Relaxed structures: PtSn with Pd on 5 of 10 Pt sites

The cell and atoms relaxed within their starting symmetry. The learned potential PET-MAD chose the sites of any additives.

The crystal (PdPtSn2), relaxed in r2SCAN:
{"group": "P-3m1", "cell": {"a": 4.119, "c": 5.506}, "sites": [["Pd", "1a", 0, 0, 0], ["Pt", "1b", 0, 0, 0.5], ["Sn", "2d", "1/3", "2/3", 0.254]]}
